Relaxed surfaces of Y2BiO2 (Cmce)

Miller indices refer to the conventional cell with roughly a = 13.4 Å, b = 5.5 Å, c = 10.9 Å. A slab's termination, or an adsorbate's site, needn't be the most stable one. Unless it was free, the lattice is the bulk crystal's, which may come from another functional.

A (312) slab (16 Bi, 32 O and 32 Y atoms), relaxed in r2SCAN:
80
Lattice="10.6528 0 0 -2.1675 12.989 0 0 0 25.6283" pbc="T T F"
O 8.424 1.457 7.612
O -0.077 4.688 7.655
O 2.022 7.925 7.685
O 4.125 11.186 7.658
Y 10.183 2.618 8.307
Y 5.874 12.387 8.301
Y 1.657 5.848 8.363
Bi 5.327 5.865 8.363
Y 3.748 9.117 8.359
Y 6.717 2.602 8.498
Bi 3.186 2.777 8.464
Y 8.829 5.795 8.523
Bi 7.203 8.932 8.462
Y 0.275 9.029 8.523
Y 2.42 12.342 8.501
Bi -1.376 12.417 8.628
O 6.337 0.509 9.115
O 1.999 10.265 9.103
O 8.494 3.718 9.151
O -0.067 6.973 9.157
O 6.417 2.773 10.64
O -0.033 9.262 10.648
O 2.102 12.531 10.625
O 8.528 5.999 10.664
Bi 9.605 0.628 11.259
Y 4.63 3.947 11.339
Y 2.506 0.711 11.352
Y 6.018 0.72 11.359
Y 8.149 3.939 11.387
Bi 0.99 3.965 11.395
Y -0.397 7.185 11.389
Y 6.732 7.153 11.353
Y 8.848 10.409 11.373
Y 1.711 10.458 11.352
Bi 5.212 10.495 11.433
Bi 3.055 7.303 11.484
O 4.284 1.857 12.086
O 6.401 5.075 12.106
O 8.503 8.321 12.104
O -0.022 11.593 12.083
O 2.15 0.932 13.524
O 4.252 4.178 13.523
O 6.369 7.397 13.542
O 8.507 10.649 13.545
Bi 7.598 1.95 14.145
Y 0.397 2.068 14.239
Y 2.504 5.315 14.242
Bi 9.663 5.289 14.233
Bi 3.274 11.747 14.195
Y 3.921 2.101 14.275
Y 6.023 5.307 14.289
Y 4.635 8.533 14.269
Y 8.147 8.542 14.277
Y -0.362 11.833 14.256
Y 6.775 11.784 14.276
Bi 1.047 8.625 14.369
O 2.125 3.254 14.964
O 4.236 6.48 14.988
O 6.383 9.712 15.004
O -2.135 12.981 14.98
O 0.067 2.28 16.472
O 2.159 5.536 16.477
O 4.316 8.744 16.514
O 6.486 11.978 16.525
Bi -0.791 9.825 17
Y 10.378 0.225 17.105
Y 1.824 3.459 17.106
Y 3.936 6.652 17.13
Y 6.066 9.9 17.127
Bi 3.45 0.322 17.166
Bi 7.467 6.477 17.164
Y 6.905 0.136 17.269
Bi 5.326 3.388 17.266
Y 8.996 3.405 17.265
Y 0.47 6.635 17.321
Y 2.612 9.856 17.327
O 8.631 1.329 17.944
O 0.077 4.566 17.973
O 2.229 7.797 18.016
O 4.361 11.057 17.97

A (100) slab (8 Bi, 16 O and 16 Y atoms), relaxed in r2SCAN:
40
Lattice="5.4892 0 0 0 10.9632 0 0 0 28.8187" pbc="T T F"
Bi 4.479 4.275 7.696
Bi 1.01 6.688 7.696
Y 4.168 1.62 9.892
Y 1.321 9.343 9.892
Y 1.359 4.261 10.06
Y 4.13 6.702 10.06
O 2.745 0 10.625
O 0 0 10.698
O 2.731 2.744 11.031
O 2.758 8.219 11.031
O 0.014 2.741 11.131
O 5.475 8.222 11.131
O 0 5.482 11.294
O 2.745 5.482 11.288
Y 1.402 1.261 11.969
Y 4.087 9.702 11.969
Y 4.104 4.074 12.288
Y 1.385 6.889 12.288
Bi 3.885 1.257 14.282
Bi 1.604 9.706 14.282
Bi 1.141 4.225 14.537
Bi 4.349 6.739 14.537
Y 1.359 1.407 16.53
Y 4.13 9.556 16.53
Y 4.147 4.221 16.85
Y 1.342 6.743 16.85
O 0 0 17.53
O 2.745 0 17.524
O 2.758 2.741 17.688
O 2.731 8.223 17.688
O 5.475 2.737 17.787
O 0.014 8.226 17.787
O 2.745 5.482 18.12
O 0 5.482 18.193
Y 4.103 1.221 18.759
Y 1.386 9.743 18.759
Y 1.423 3.862 18.927
Y 4.066 7.102 18.927
Bi 1.734 1.207 21.122
Bi 3.755 9.757 21.122

A (100) slab (8 Bi, 16 O and 16 Y atoms), relaxed in r2SCAN:
40
Lattice="5.4892 0 0 0 10.9632 0 0 0 28.8187" pbc="T T F"
Bi 4.431 4.324 7.713
Bi 1.058 6.639 7.713
Y 4.167 1.6 9.95
Y 1.322 9.364 9.95
Y 1.367 4.26 10.095
Y 4.122 6.704 10.095
O 2.745 0 10.704
O 0 0 10.764
O 0.032 2.744 11.141
O 2.745 2.745 11.071
O 2.744 8.219 11.071
O 5.457 8.219 11.141
O 0 5.482 11.318
O 2.745 5.482 11.305
Y 1.4 1.28 12.043
Y 4.089 9.683 12.043
Y 4.115 4.077 12.323
Y 1.374 6.886 12.323
Bi 4.106 1.331 14.309
Bi 1.383 9.633 14.309
Bi 1.362 4.151 14.51
Bi 4.127 6.812 14.51
Y 1.371 1.404 16.495
Y 4.118 9.559 16.495
Y 4.145 4.202 16.775
Y 1.344 6.761 16.775
O 0 0 17.513
O 2.745 0 17.501
O 0 2.737 17.747
O 2.776 2.738 17.678
O 0 8.226 17.747
O 2.713 8.225 17.678
O 0 5.482 18.115
O 2.745 5.482 18.054
Y 4.112 1.222 18.723
Y 1.377 9.741 18.723
Y 1.422 3.882 18.869
Y 4.067 7.081 18.869
Bi 1.687 1.157 21.106
Bi 3.802 9.806 21.106

A (311) slab (16 Bi, 32 O and 32 Y atoms), relaxed in r2SCAN:
80
Lattice="10.6528 0 0 4.2427 11.5031 0 0 0 28.5334" pbc="T T F"
O 8.484 0.564 7.758
Y 6.866 1.988 8.145
Bi 2.758 2.248 8.26
O 10.462 9.202 8.427
Y 10.167 1.714 8.497
O 8.612 3.169 8.468
Bi 5.138 10.191 8.899
Y 12.23 10.332 8.952
Y 8.74 10.512 9.032
O 8.426 6.195 9.176
O 6.289 0.266 9.331
Y 10.134 7.402 9.612
Bi 3.221 7.505 9.615
Y 6.68 7.408 9.807
O 6.33 2.946 10.012
O 8.435 8.704 10.175
Y 8.162 4.331 10.275
Bi 11.732 4.328 10.447
Y 4.538 4.198 10.566
O 6.318 5.522 10.857
O 8.47 11.278 11.044
Y 2.441 1.057 11.403
Y 5.974 1.136 11.37
Bi 9.344 1.025 11.549
O 4.232 2.385 11.797
O 6.381 8.109 11.86
Y 4.58 9.404 12.218
Bi 11.478 9.316 12.311
Y 8.085 9.456 12.264
O 4.245 4.977 12.601
O 6.319 10.73 12.655
Bi 9.731 6.391 12.841
Y 2.488 6.292 13.03
Y 5.984 6.267 12.983
O 2.102 1.842 13.45
O 4.236 7.583 13.452
Bi 7.531 3.249 13.737
Y 3.861 3.156 13.843
Y 11.022 3.154 13.844
O 2.134 4.464 14.259
O 4.183 10.203 14.275
Y 1.706 0.01 14.69
Y 8.867 0.007 14.69
Bi 9.44 11.418 14.796
O 10.626 1.321 15.083
O 12.735 7.084 15.082
Y 3.83 8.375 15.503
Y 10.987 8.4 15.55
Bi 7.239 8.276 15.693
O 10.652 3.937 15.879
O 12.726 9.689 15.933
Bi 5.493 5.351 16.222
Y 8.886 5.211 16.27
Y 12.391 5.263 16.315
O 8.496 0.779 16.736
O 10.59 6.558 16.673
Bi 3.384 2.139 16.985
Y 10.287 2.107 17.13
Y 6.754 2.027 17.163
O 8.5 3.389 17.489
O 10.653 9.145 17.676
Y 12.433 10.469 17.967
Bi 5.239 10.339 18.086
Y 8.809 10.336 18.258
O 8.536 5.963 18.359
O 6.398 0.218 18.521
Y 10.29 7.259 18.727
Bi 3.097 7.161 18.919
Y 6.837 7.265 18.922
O 6.439 2.898 19.203
O 8.545 8.472 19.358
Y 8.231 4.155 19.501
Y 4.741 4.335 19.582
Bi 11.833 4.476 19.634
Y 2.561 1.45 20.037
O 6.509 5.465 20.106
O 8.358 11.497 20.065
Bi 9.97 0.916 20.273
Y 5.862 1.176 20.389
O 4.244 2.6 20.776

A (112) slab (12 Bi, 24 O and 24 Y atoms), relaxed in r2SCAN:
60
Lattice="7.2953 0 0 -3.1651 14.9552 0 0 0 26.2403" pbc="T T F"
Bi 2.363 3.532 8.258
Bi -1.898 14.457 8.307
O 5.181 0.613 8.429
O 6.178 4.381 8.429
O 0.016 8.054 8.424
O 1.139 11.734 8.434
Y 6.633 2.24 8.707
Y 0.363 5.897 8.803
Y 2.437 13.479 8.762
Y 1.429 9.645 8.882
Y 3.682 1.03 9.955
Y 4.7 4.714 10.011
Y -0.428 12.237 10.02
Y -1.487 8.45 10.098
O 5.257 2.594 10.35
O -0.032 10.072 10.335
O -1.064 6.337 10.361
O 1.045 13.809 10.363
Bi 2.744 7.591 11.02
Bi 3.658 10.987 11.158
Bi 1.51 3.666 11.286
Bi -2.724 14.563 11.296
O 4.154 0.872 12.178
O 5.166 4.617 12.206
O -0.973 8.323 12.22
O 0.035 12.055 12.202
Y 5.667 2.472 12.514
Y -0.567 6.153 12.544
Y 0.547 9.926 12.548
Y 1.516 13.687 12.527
Y 2.614 1.269 13.713
Y 3.583 5.029 13.693
Y 4.697 8.802 13.696
Y -1.537 12.483 13.726
O 4.095 2.9 14.038
O 5.103 6.632 14.021
O -1.036 10.338 14.035
O -0.024 14.083 14.062
Bi 6.855 0.393 14.944
Bi 2.621 11.29 14.955
Bi 0.472 3.968 15.082
Bi 1.386 7.364 15.22
O 3.085 1.146 15.877
O 4.162 4.883 15.906
O 5.195 8.618 15.879
O -1.127 12.361 15.891
Y 5.617 6.505 16.142
Y 4.558 2.718 16.221
Y -0.57 10.241 16.229
Y 0.448 13.925 16.285
Y 2.701 5.31 17.359
Y 3.767 9.058 17.437
Y 1.693 1.476 17.478
Y -2.502 12.715 17.533
O 2.991 3.221 17.807
O 4.114 6.901 17.816
O -2.048 10.575 17.811
O -1.051 14.343 17.811
Bi 6.028 0.498 17.934
Bi 1.768 11.423 17.983
